Relaxed structures from a DFT study of these cases:
- bis(ethylcyclopentadienyl)ruthenium adsorbed on a full inhibitor layer of pivalic acid (bound by tBuCOOH + NH2* → C5H9O2* + NH3; 3.4 per nm²) on amorphous Si3N4 with 4.3 NH2 and 4.3 NH per nm²
- the reaction [C5H9O2]* + Ru(EtCp)2 → EtCp* + [C5H9O2]Ru(EtCp) (Ru(EtCp)2 = bis(ethylcyclopentadienyl)ruthenium) at a full inhibitor layer of pivalic acid (bound by tBuCOOH + NH2* → C5H9O2* + NH3; 3.4 per nm²) on amorphous Si3N4 with 4.3 NH2 and 4.3 NH per nm²
- the reaction N-H* + Ru(EtCp)2 → N-Ru(EtCp)* + EtCpH (Ru(EtCp)2 = bis(ethylcyclopentadienyl)ruthenium) at a full inhibitor layer of pivalic acid (bound by tBuCOOH + NH2* → C5H9O2* + NH3; 3.4 per nm²) on amorphous Si3N4 with 4.3 NH2 and 4.3 NH per nm²
- bis(ethylcyclopentadienyl)ruthenium adsorbed on a full inhibitor layer of pivalic acid (bound by tBuCOOH + NH2* → C5H9O2* + NH3; 3.4 per nm²), less one molecule per cell, on amorphous Si3N4 with 4.3 NH2 and 4.3 NH per nm²
- the reaction N-H* + Ru(EtCp)2 → N-Ru(EtCp)* + EtCpH (Ru(EtCp)2 = bis(ethylcyclopentadienyl)ruthenium) at a full inhibitor layer of pivalic acid (bound by tBuCOOH + NH2* → C5H9O2* + NH3; 3.4 per nm²), less one molecule per cell, on amorphous Si3N4 with 4.3 NH2 and 4.3 NH per nm²
- the reaction [C5H9O2]* + Ru(EtCp)2 → EtCp* + [C5H9O2]Ru(EtCp) (Ru(EtCp)2 = bis(ethylcyclopentadienyl)ruthenium) at a full inhibitor layer of pivalic acid (bound by tBuCOOH + NH2* → C5H9O2* + NH3; 3.4 per nm²), less one molecule per cell, on amorphous Si3N4 with 4.3 NH2 and 4.3 NH per nm²

They can include metastable forms and reference structures, such as a clean host or a free molecule. Learned potentials proposed many of the starting structures, and made any amorphous part.

A slab (C29H67N43O6RuSi31), relaxed in r2SCAN+rVV10 with the first 39 atoms held:
177
Lattice="10.7284 0 0 0.5929 10.8538 0 0 0 30" pbc="T T F"
H 2.188 4.547 6
H 5.754 2.33 6.18
H 10.494 4.261 6.169
H 3.997 7.335 6.398
H 6.981 8.052 6.418
H 3.483 2.948 6.589
H 6.258 10.457 6.727
H 5.228 4.859 6.786
Si 1.007 4.577 6.898
H 1.956 8.568 7.009
H 10.335 1.802 7.178
N 3.734 6.919 7.282
Si 5.192 1.868 7.478
N 3.711 2.662 7.536
N 8.811 6.255 7.483
H 2.967 10.382 7.474
N 5.474 0.144 7.553
H 8.732 0.884 7.606
H 11.187 8.916 7.608
N 0.959 6.191 7.706
Si 7.428 7.49 7.714
N 8.138 0.096 7.828
Si 4.791 5.75 7.882
Si 2.231 7.385 7.867
N 10.335 8.554 8.019
N 1.193 3.546 8.275
Si 10.277 6.88 8.401
N 3.258 10.443 8.433
Si 10.619 2.415 8.501
N 6.178 6.616 8.522
Si 6.697 0.455 8.707
N 6.376 2.136 8.839
Si 2.889 3.427 8.774
Si 9.291 9.658 8.783
Si 8.696 4.95 8.914
N 7.897 8.588 8.904
N 9.094 3.269 8.985
N 3.942 4.813 9.137
N 2.371 7.853 9.543
Si 2.27 0.799 9.612
N 0.548 1.14 9.55
Si 3.485 9.26 9.632
Si 7.498 3.028 9.843
N 9.801 5.962 9.786
N 7.272 4.738 9.886
N 3.083 2.265 9.999
N 4.982 8.639 10.026
Si 6.64 8.918 10.036
Si 6.419 6.193 10.214
N 7.098 10.532 10.342
N 9.64 10.544 10.303
Si 3.924 5.09 10.832
N 3.436 10.564 10.802
Si 10.529 0.266 10.876
Si 1.962 7.072 11.113
N 7.033 7.586 11.087
N 5.008 6.285 11.236
N 2.302 5.346 11.317
Si 10.033 5.749 11.447
N 7.797 2.463 11.465
Si 8.423 10.355 11.501
Si 3.673 2.451 11.622
N 4.652 3.792 11.603
Si 4.705 7.935 11.631
N 0.97 9.676 11.569
N 10.516 4.112 11.814
N 11.104 7.058 11.755
N 3.039 7.996 12.141
N 4.753 1.265 12.233
Si 4.398 10.703 12.249
N 10.504 1.355 12.252
Si 9.434 2.76 12.282
N 8.957 8.87 12.328
Si 1.433 4.235 12.354
Si 10.635 8.587 12.413
H 5.055 4.034 12.506
N 8.703 6.01 12.49
Si 7.945 7.512 12.493
Si 6.459 1.782 12.57
N 2.222 2.708 12.57
N 5.287 9.267 12.613
Si 2.141 9.369 12.807
N 7.403 0.395 12.898
Si 1.295 1.377 13.173
H 8.596 5.348 13.25
N 2.954 10.826 13.29
H 5.498 9.111 13.591
H 7.927 10.697 13.741
N 0.86 8.846 13.843
N 6.194 2.863 13.851
N 9.066 3.167 13.927
O 1.193 4.821 13.938
O 7.038 7.526 13.925
H 6.949 3.4 14.247
H 9.875 3.575 14.384
H 8.753 2.389 14.5
H 5.395 2.758 14.459
O 3.315 5.214 14.54
H 0.932 8.169 14.584
O 0.813 1.586 14.76
C 2.15 5.098 14.84
H 5.854 5.416 15.097
C 7.7 7.413 15.096
O 8.901 7.559 15.171
H 4.928 7.708 15.402
O 2.803 1.92 15.744
C 1.706 1.416 15.764
H 10.956 10.364 15.792
H 7.357 4.92 15.923
H 10.225 5.053 15.891
H 2.667 9.654 15.871
C 6.452 5.531 16.001
H 0.529 7.169 16.017
H 5.053 0.524 16.163
H 2.306 7.364 16.175
H 0.322 3.537 16.303
C 1.62 5.297 16.27
C 6.809 7.006 16.254
C 5.534 7.854 16.298
H 5.766 8.916 16.422
C 0.278 4.607 16.509
C 1.432 6.802 16.507
H 9.835 0.969 16.637
C 10.49 0.1 16.701
C 5.77 0.97 16.837
H 5.867 5.152 16.841
C 2.719 10.137 16.848
H 8.103 10.401 16.826
C 1.214 0.519 16.891
H 2.856 3.721 17.106
H 3.619 5.316 17.091
H 3.754 10.415 17.052
C 7.06 0.463 17.186
C 2.679 4.785 17.247
H 4.93 7.553 17.159
C 5.583 2.211 17.521
H 4.7 2.825 17.451
H 8.52 6.573 17.52
H 10.717 4.738 17.556
H 1.305 6.979 17.579
C 7.592 7.146 17.555
H 2.385 9.421 17.603
H 10.765 10.349 17.556
H 7.846 8.189 17.753
C 7.662 1.395 18.091
C 1.415 1.247 18.225
H 2.455 1.554 18.343
H 0.776 2.131 18.298
C 6.753 2.482 18.304
H 2.342 4.957 18.272
H 6.983 6.774 18.383
H 7.575 4.422 18.537
H 8.633 1.301 18.555
H 1.156 0.573 19.046
Ru 5.861 0.626 18.998
H 5.116 4.699 18.959
C 7.034 3.688 19.146
H 4.021 9.863 19.256
H 9.235 9.695 19.396
H 6.379 8.617 19.583
C 5.791 4.34 19.739
C 4.858 10.236 19.823
H 7.719 3.397 19.949
C 6.111 9.573 20.003
H 8.687 8.235 20.217
H 5.236 3.623 20.347
H 6.058 5.194 20.365
C 9.149 9.212 20.372
C 4.318 0.622 20.531
H 3.527 1.355 20.589
H 10.153 9.044 20.768
C 6.952 10.396 20.822
C 5.605 0.718 21.146
C 8.326 10.074 21.321
H 8.258 0.158 21.523
H 5.963 1.539 21.751
H 8.237 9.562 22.288

A slab (C15H49N43O6Si31), relaxed in r2SCAN+rVV10 with the first 39 atoms held:
144
Lattice="10.7284 0 0 0.5929 10.8538 0 0 0 27.5" pbc="T T F"
H 2.188 4.547 6
H 5.754 2.33 6.18
H 10.494 4.261 6.169
H 3.997 7.335 6.398
H 6.981 8.052 6.417
H 3.483 2.948 6.589
H 6.258 10.457 6.727
H 5.228 4.859 6.786
Si 1.007 4.577 6.898
H 1.956 8.568 7.009
H 10.335 1.802 7.178
N 3.734 6.919 7.282
Si 5.192 1.868 7.478
N 3.711 2.662 7.536
N 8.811 6.255 7.483
H 2.967 10.382 7.474
N 5.474 0.144 7.553
H 8.732 0.884 7.605
H 11.187 8.916 7.608
N 0.959 6.191 7.706
Si 7.428 7.49 7.714
N 8.138 0.096 7.828
Si 4.791 5.75 7.882
Si 2.231 7.385 7.867
N 10.335 8.554 8.019
N 1.193 3.546 8.275
Si 10.277 6.88 8.401
N 3.258 10.443 8.433
Si 10.619 2.415 8.501
N 6.178 6.616 8.522
Si 6.697 0.455 8.707
N 6.376 2.136 8.839
Si 2.889 3.427 8.774
Si 9.291 9.658 8.783
Si 8.696 4.95 8.914
N 7.897 8.588 8.904
N 9.094 3.269 8.985
N 3.942 4.813 9.137
N 2.371 7.853 9.543
Si 2.269 0.799 9.613
N 0.548 1.141 9.552
Si 3.483 9.261 9.634
Si 7.497 3.028 9.845
N 9.803 5.959 9.784
N 7.27 4.738 9.883
N 3.082 2.266 10.002
N 4.98 8.64 10.027
Si 6.639 8.918 10.034
Si 6.418 6.192 10.213
N 7.096 10.532 10.34
N 9.64 10.546 10.303
Si 3.924 5.09 10.83
N 3.434 10.565 10.805
Si 10.528 0.27 10.879
Si 1.96 7.072 11.11
N 7.032 7.585 11.084
N 5.006 6.285 11.236
N 2.3 5.345 11.305
Si 10.034 5.749 11.445
N 7.795 2.467 11.469
Si 8.421 10.356 11.498
Si 3.67 2.449 11.626
N 4.648 3.792 11.609
Si 4.701 7.936 11.63
N 0.968 9.679 11.572
N 10.523 4.117 11.827
N 11.102 7.06 11.751
N 3.034 7.993 12.145
N 4.748 1.263 12.237
N 10.501 1.359 12.254
Si 9.434 2.764 12.288
N 8.952 8.87 12.325
Si 4.39 10.702 12.256
Si 1.442 4.236 12.351
Si 10.63 8.588 12.409
H 5.021 4.057 12.517
N 8.694 6 12.473
Si 7.947 7.507 12.487
Si 6.455 1.782 12.574
N 2.219 2.702 12.578
N 5.283 9.265 12.617
Si 2.134 9.365 12.816
N 7.403 0.396 12.895
Si 1.29 1.372 13.186
H 8.626 5.366 13.261
N 2.946 10.821 13.298
H 5.474 9.102 13.597
H 7.898 10.682 13.725
N 0.847 8.837 13.844
N 6.201 2.826 13.887
N 9.06 3.187 13.929
O 1.26 4.85 13.931
O 7.051 7.526 13.928
H 6.917 3.442 14.238
H 5.34 2.82 14.413
H 9.873 3.583 14.39
O 3.428 5.14 14.426
H 8.735 2.414 14.5
H 0.914 8.133 14.56
O 0.755 1.585 14.758
C 2.272 5.094 14.782
C 7.726 7.41 15.089
O 8.936 7.46 15.139
H 4.925 7.538 15.323
H 5.971 5.331 15.399
C 1.584 1.495 15.822
O 2.737 1.85 15.779
H 10.412 5.149 15.935
H 2.517 7.401 16.011
H 1.652 9.765 16.048
H 9.761 0.355 16.117
H 0.737 7.217 16.077
H 5.655 8.956 16.118
H 7.537 5.064 16.212
C 1.825 5.333 16.23
C 5.503 7.875 16.185
H 0.48 3.619 16.335
C 6.591 5.609 16.254
C 6.836 7.13 16.285
C 0.473 4.69 16.532
C 1.689 6.847 16.459
C 0.939 0.843 17.039
C 10.14 0.886 16.991
H 9.766 1.912 16.967
H 3.131 3.75 16.975
H 3.841 5.366 17.001
C 1.995 10.23 16.973
H 3.084 10.165 17.021
H 4.91 7.682 17.082
C 2.922 4.803 17.157
H 6.068 5.308 17.164
H 1.698 7.044 17.534
H 10.957 4.839 17.587
H 8.524 6.972 17.639
C 7.582 7.514 17.561
H 7.807 8.582 17.579
H 1.57 9.683 17.817
H 9.74 0.405 17.887
H 2.607 4.93 18.195
C 1.468 1.491 18.317
H 2.558 1.492 18.327
H 1.124 2.522 18.415
H 6.965 7.277 18.43
H 1.11 0.93 19.183

A slab (C15H49N43O6Si31), relaxed in r2SCAN+rVV10 with the first 39 atoms held:
144
Lattice="10.7284 0 0 0.5929 10.8538 0 0 0 27.5" pbc="T T F"
H 2.188 4.547 6
H 5.754 2.33 6.18
H 10.494 4.261 6.169
H 3.997 7.335 6.398
H 6.981 8.052 6.417
H 3.483 2.948 6.589
H 6.258 10.457 6.727
H 5.228 4.859 6.786
Si 1.007 4.577 6.898
H 1.956 8.568 7.009
H 10.335 1.802 7.178
N 3.734 6.919 7.282
Si 5.192 1.868 7.478
N 3.711 2.662 7.536
N 8.811 6.255 7.483
H 2.967 10.382 7.474
N 5.474 0.144 7.553
H 8.732 0.884 7.605
H 11.187 8.916 7.608
N 0.959 6.191 7.706
Si 7.428 7.49 7.714
N 8.138 0.096 7.828
Si 4.791 5.75 7.882
Si 2.231 7.385 7.867
N 10.335 8.554 8.019
N 1.193 3.546 8.275
Si 10.277 6.88 8.401
N 3.258 10.443 8.433
Si 10.619 2.415 8.501
N 6.178 6.616 8.522
Si 6.697 0.455 8.707
N 6.376 2.136 8.839
Si 2.889 3.427 8.774
Si 9.291 9.658 8.783
Si 8.696 4.95 8.914
N 7.897 8.588 8.904
N 9.094 3.269 8.985
N 3.942 4.813 9.137
N 2.371 7.853 9.543
Si 2.265 0.797 9.613
N 0.546 1.145 9.555
Si 3.483 9.26 9.631
N 9.799 5.957 9.794
Si 7.497 3.027 9.85
N 7.274 4.741 9.894
N 3.085 2.26 9.994
N 4.977 8.632 10.02
Si 6.636 8.917 10.033
Si 6.418 6.194 10.214
N 7.09 10.532 10.338
N 9.633 10.55 10.302
Si 3.93 5.084 10.825
N 3.427 10.56 10.807
Si 10.518 0.282 10.881
Si 1.963 7.067 11.1
N 7.032 7.585 11.084
N 5.007 6.283 11.242
N 2.306 5.341 11.289
N 7.793 2.469 11.473
Si 10.033 5.757 11.467
Si 8.412 10.364 11.497
Si 3.67 2.444 11.617
N 4.663 3.781 11.588
Si 4.697 7.935 11.628
N 0.967 9.684 11.554
N 11.107 7.067 11.737
N 10.529 4.129 11.864
N 3.027 7.993 12.141
N 4.741 1.262 12.246
N 10.488 1.357 12.262
Si 9.424 2.772 12.318
Si 1.458 4.233 12.344
N 8.952 8.874 12.319
Si 4.382 10.706 12.256
Si 10.628 8.594 12.38
H 4.986 4.067 12.508
Si 7.932 7.52 12.5
Si 6.45 1.795 12.584
N 2.214 2.687 12.556
N 8.742 6.052 12.557
N 5.263 9.27 12.606
Si 2.126 9.374 12.8
N 7.384 0.395 12.892
Si 1.275 1.384 13.195
H 8.52 5.327 13.236
N 2.93 10.829 13.302
H 5.605 9.142 13.548
H 7.926 10.703 13.739
N 0.828 8.857 13.828
N 6.198 2.802 13.929
N 9.01 3.233 13.916
O 1.44 4.939 13.899
O 7.084 7.711 13.933
H 6.776 3.603 14.144
O 3.64 4.666 14.249
H 5.26 2.924 14.282
H 8.477 2.584 14.481
H 9.786 3.566 14.48
C 2.56 5.081 14.618
H 0.901 8.205 14.593
O 0.782 1.746 14.716
H 2.952 7.741 14.935
O 6.976 5.75 15.025
C 7.046 6.952 15.053
H 0.452 6.626 15.395
H 6.723 9.75 15.442
H 3.213 0.739 15.483
H 4.318 6.803 15.532
H 9.007 8.705 15.564
H 1.721 10.197 15.708
C 3.294 7.107 15.753
C 2.419 5.855 15.925
C 0.833 2.061 16.014
H 5.284 8.892 16.02
C 6.34 9.087 16.22
C 0.975 6.214 16.258
C 7.159 7.796 16.318
O 0.251 3.04 16.417
C 8.651 8.155 16.439
C 3.084 1.107 16.501
H 3.516 2.108 16.577
H 0.419 5.33 16.568
H 9.253 7.253 16.556
H 3.281 7.69 16.677
C 1.617 10.544 16.733
H 4.046 4.72 16.814
C 1.603 1.098 16.911
H 11.285 10.519 16.997
C 3.023 5.012 17.055
H 0.953 6.947 17.07
H 3.639 0.45 17.176
H 2.421 4.121 17.228
H 6.406 9.624 17.169
H 8.799 8.783 17.321
H 2.148 9.855 17.396
H 5.669 6.708 17.47
C 6.727 6.97 17.527
H 7.299 6.044 17.587
H 3.032 5.598 17.977
C 1.452 1.535 18.366
H 6.891 7.545 18.44
H 1.878 2.523 18.539
H 0.402 1.571 18.657
H 1.969 0.821 19.011

A slab (C29H67N43O6RuSi31), relaxed in r2SCAN+rVV10 with the first 39 atoms held:
177
Lattice="10.7284 0 0 0.5929 10.8538 0 0 0 30" pbc="T T F"
H 2.188 4.547 6
H 5.754 2.33 6.18
H 10.494 4.261 6.169
H 3.997 7.335 6.398
H 6.981 8.052 6.417
H 3.483 2.948 6.589
H 6.258 10.457 6.727
H 5.228 4.859 6.786
Si 1.007 4.577 6.898
H 1.956 8.568 7.009
H 10.335 1.802 7.178
N 3.734 6.919 7.282
Si 5.192 1.868 7.478
N 3.711 2.662 7.536
N 8.811 6.255 7.483
H 2.967 10.382 7.474
N 5.474 0.144 7.553
H 8.732 0.884 7.606
H 11.187 8.916 7.608
N 0.959 6.191 7.706
Si 7.428 7.49 7.714
N 8.138 0.096 7.828
Si 4.791 5.75 7.882
Si 2.231 7.385 7.867
N 10.335 8.554 8.019
N 1.193 3.546 8.275
Si 10.277 6.88 8.401
N 3.258 10.443 8.433
Si 10.619 2.415 8.501
N 6.178 6.616 8.522
Si 6.697 0.455 8.707
N 6.376 2.136 8.839
Si 2.889 3.427 8.774
Si 9.291 9.658 8.783
Si 8.696 4.95 8.914
N 7.897 8.588 8.904
N 9.094 3.269 8.985
N 3.942 4.813 9.137
N 2.371 7.853 9.543
N 0.566 1.14 9.518
Si 2.285 0.805 9.606
Si 3.491 9.259 9.63
N 9.788 5.972 9.786
Si 7.492 3.027 9.857
N 7.271 4.741 9.892
N 3.08 2.281 10.022
N 4.988 8.64 10.042
Si 6.647 8.915 10.046
Si 6.417 6.196 10.223
N 7.086 10.536 10.335
N 9.629 10.589 10.275
Si 10.536 0.269 10.823
Si 3.925 5.083 10.832
N 3.455 10.569 10.789
Si 1.966 7.069 11.101
N 7.022 7.588 11.125
N 5 6.284 11.231
N 2.303 5.344 11.296
Si 10.032 5.76 11.443
N 7.782 2.48 11.489
N 0.996 9.669 11.468
Si 8.415 10.403 11.48
Si 4.701 7.933 11.644
Si 3.654 2.45 11.659
N 4.622 3.807 11.686
N 11.107 7.07 11.732
N 10.525 4.123 11.792
N 3.026 7.994 12.145
N 10.501 1.342 12.188
Si 9.445 2.757 12.249
N 8.972 8.9 12.229
Si 4.401 10.705 12.237
N 4.747 1.27 12.255
Si 1.43 4.25 12.346
Si 10.635 8.622 12.318
N 8.716 6.039 12.512
Si 7.975 7.555 12.517
N 2.185 2.703 12.613
H 4.865 4.097 12.632
Si 6.453 1.809 12.67
N 5.264 9.26 12.656
Si 2.126 9.394 12.759
N 7.382 0.389 12.9
Si 1.243 1.35 13.161
H 8.714 5.436 13.326
N 2.94 10.832 13.259
H 5.15 9.039 13.642
H 7.948 10.665 13.727
O 1.246 5.014 13.843
N 0.789 8.963 13.771
N 9.187 3.132 13.886
H 6.733 3.715 13.879
N 6.31 2.81 14.051
O 7.582 7.779 14.141
H 9.981 3.499 14.398
H 8.643 2.499 14.458
H 3.233 2.154 14.58
H 0.82 8.393 14.596
O 0.701 1.381 14.73
O 3.313 4.766 14.67
O 5.505 7.253 14.712
H 2.71 7.708 14.726
C 2.189 5.2 14.778
H 4.884 0.001 14.874
H 7.994 4.328 14.891
H 10.664 6.741 14.885
C 6.597 7.674 15.024
C 3.698 1.806 15.484
H 7.355 10.262 15.548
C 4.604 0.712 15.633
H 5.458 5.266 15.696
H 7.993 5.856 15.666
H 8.744 9.184 15.701
C 7.691 4.818 15.816
C 2.679 7.347 15.751
H 9.517 0.076 15.907
C 0.612 2.017 15.883
Ru 5.541 2.608 15.933
C 1.767 6.124 15.922
C 11.012 6.471 15.881
O 0.658 3.225 15.979
H 3.694 7.059 15.99
H 1.785 10.227 16.054
C 6.233 4.667 16.151
H 10.419 5.618 16.201
C 7.813 9.496 16.172
H 2.361 8.147 16.421
C 6.929 8.271 16.409
H 4.903 9.132 16.538
H 10.816 7.301 16.568
C 3.584 2.472 16.755
C 9.612 0.614 16.851
H 8.901 1.447 16.861
C 5.094 0.77 16.981
H 2.964 3.325 16.95
C 8.389 4.232 16.995
H 8.717 7.128 16.993
C 1.843 10.723 17.023
C 0.328 1.087 17.05
H 9.463 4.126 17.061
C 5.602 8.537 17.122
H 8.063 9.953 17.128
H 2.29 0.141 17.207
C 2.101 5.559 17.307
H 5.125 7.583 17.349
H 5.824 0.127 17.431
C 6.147 4.115 17.446
H 3.158 5.291 17.362
C 7.732 7.384 17.374
H 1.483 4.698 17.556
H 7.2 6.475 17.64
C 4.401 1.782 17.694
H 9.949 10.788 17.667
H 1.529 10.019 17.8
C 7.505 3.866 17.948
H 1.92 6.344 18.047
H 5.308 4.251 18.118
H 5.789 9.044 18.07
H 7.875 7.969 18.287
C 0.447 1.848 18.363
H 10.466 2.671 18.399
H 1.449 2.259 18.497
H 0.234 1.175 19.198
C 4.498 1.979 19.17
H 8.209 2.365 19.314
C 7.834 3.396 19.335
H 5.548 1.972 19.466
H 4.091 2.955 19.452
H 9.784 4.364 19.479
H 2.706 0.848 19.693
H 4.776 10.746 19.683
C 3.768 0.87 19.935
H 6.92 3.375 19.932
C 8.848 4.303 20.035
H 8.454 5.317 20.118
H 3.87 1.014 21.012
H 9.075 3.938 21.04

A slab (C22H57N43O6RuSi31), relaxed in r2SCAN+rVV10 with the first 39 atoms held:
160
Lattice="10.7284 0 0 0.5929 10.8538 0 0 0 30" pbc="T T F"
H 2.188 4.547 6
H 5.754 2.33 6.18
H 10.494 4.261 6.169
H 3.997 7.335 6.398
H 6.981 8.052 6.417
H 3.483 2.948 6.589
H 6.258 10.457 6.727
H 5.228 4.859 6.786
Si 1.007 4.577 6.898
H 1.956 8.568 7.009
H 10.335 1.802 7.178
N 3.734 6.919 7.282
Si 5.192 1.868 7.478
N 3.711 2.662 7.536
N 8.811 6.255 7.483
H 2.967 10.382 7.474
N 5.474 0.144 7.553
H 8.732 0.884 7.606
H 11.187 8.916 7.608
N 0.959 6.191 7.706
Si 7.428 7.49 7.714
N 8.138 0.096 7.828
Si 4.791 5.75 7.882
Si 2.231 7.385 7.867
N 10.335 8.554 8.019
N 1.193 3.546 8.275
Si 10.277 6.88 8.401
N 3.258 10.443 8.433
Si 10.619 2.415 8.501
N 6.178 6.616 8.522
Si 6.697 0.455 8.707
N 6.376 2.136 8.839
Si 2.889 3.427 8.774
Si 9.291 9.658 8.783
Si 8.696 4.95 8.914
N 7.897 8.588 8.904
N 9.094 3.269 8.985
N 3.942 4.813 9.137
N 2.371 7.853 9.543
Si 2.263 0.795 9.614
N 0.543 1.149 9.562
Si 3.483 9.26 9.63
N 9.804 5.957 9.793
Si 7.496 3.025 9.856
N 7.274 4.741 9.894
N 3.087 2.258 9.99
N 4.979 8.637 10.025
Si 6.639 8.918 10.035
Si 6.42 6.194 10.214
N 7.087 10.532 10.335
N 9.624 10.557 10.307
Si 3.925 5.088 10.824
N 3.422 10.554 10.804
Si 10.504 0.294 10.887
Si 1.959 7.071 11.097
N 7.035 7.584 11.088
N 5.005 6.284 11.232
N 2.3 5.346 11.279
N 7.786 2.483 11.484
Si 10.043 5.768 11.464
Si 8.397 10.382 11.506
Si 3.668 2.423 11.615
N 4.614 3.793 11.636
Si 4.696 7.931 11.625
N 0.959 9.701 11.568
N 11.107 7.082 11.739
N 10.547 4.141 11.865
N 3.025 7.994 12.134
N 4.748 1.242 12.203
Si 4.39 10.697 12.245
N 10.461 1.372 12.273
Si 9.408 2.796 12.315
Si 1.475 4.215 12.326
N 8.95 8.89 12.328
Si 10.625 8.606 12.389
N 2.192 2.656 12.532
Si 7.939 7.533 12.503
Si 6.435 1.822 12.642
H 4.938 4.042 12.567
N 8.75 6.061 12.551
N 5.271 9.254 12.617
Si 2.128 9.374 12.8
N 7.349 0.393 12.904
Si 1.266 1.36 13.183
H 8.54 5.288 13.184
N 2.941 10.818 13.292
H 5.515 9.11 13.588
H 6.405 3.834 13.828
N 0.835 8.857 13.838
H 7.974 10.72 13.763
N 6.176 2.853 13.945
N 8.993 3.329 13.884
O 1.575 4.905 13.884
O 7.182 7.691 14.005
H 8.16 2.994 14.36
H 9.73 3.637 14.503
O 6.204 5.745 14.498
H 2.892 7.357 14.516
H 0.92 8.188 14.587
O 3.49 4.066 14.713
O 0.818 1.492 14.762
C 2.512 4.802 14.818
C 6.883 6.683 14.845
H 10.208 10.669 15.071
H 0.405 6.44 15.239
H 6.239 10.669 15.257
H 4.259 6.697 15.397
H 3.016 0.364 15.547
H 8.56 1.184 15.459
Ru 4.849 2.528 15.505
C 3.218 7 15.492
H 9.258 7.878 15.614
C 9.205 0.414 15.886
C 0.363 2.021 15.885
H 8.949 5.271 15.924
C 5.22 0.529 15.95
C 2.362 5.805 15.955
C 3.811 0.812 16.124
O 0.554 3.178 16.189
C 0.916 6.239 16.18
H 3.142 7.811 16.221
H 7.956 8.923 16.177
C 7.454 6.822 16.254
C 8.454 7.968 16.346
H 1.542 10.233 16.299
H 7.39 4.664 16.497
H 9.194 10.62 16.524
C 8.112 5.478 16.592
C 10.324 1.021 16.739
H 0.36 5.457 16.693
H 0.897 7.142 16.797
C 5.936 1.369 16.856
H 7.006 1.427 16.977
H 5.777 8.01 17.005
H 3.934 4.83 17.079
C 3.671 1.771 17.173
C 2.937 5.238 17.247
H 5.581 6.259 17.21
C 6.299 7.078 17.232
C 1.13 10.741 17.172
H 8.9 7.988 17.344
H 2.745 2.206 17.52
C 4.978 2.16 17.595
H 2.299 4.443 17.633
H 8.493 5.504 17.616
H 9.083 2.549 17.656
H 1.358 0.25 17.794
H 0.557 10.013 17.752
C 9.751 1.739 17.957
H 3.002 6.03 17.997
H 6.705 7.156 18.243
H 6.162 3.742 18.386
H 9.189 1.031 18.57
H 10.543 2.176 18.569
C 5.343 3.089 18.707
H 4.496 3.735 18.945
H 6.642 1.69 19.744
C 5.772 2.314 19.956
H 4.97 1.661 20.302
H 6.033 2.996 20.767
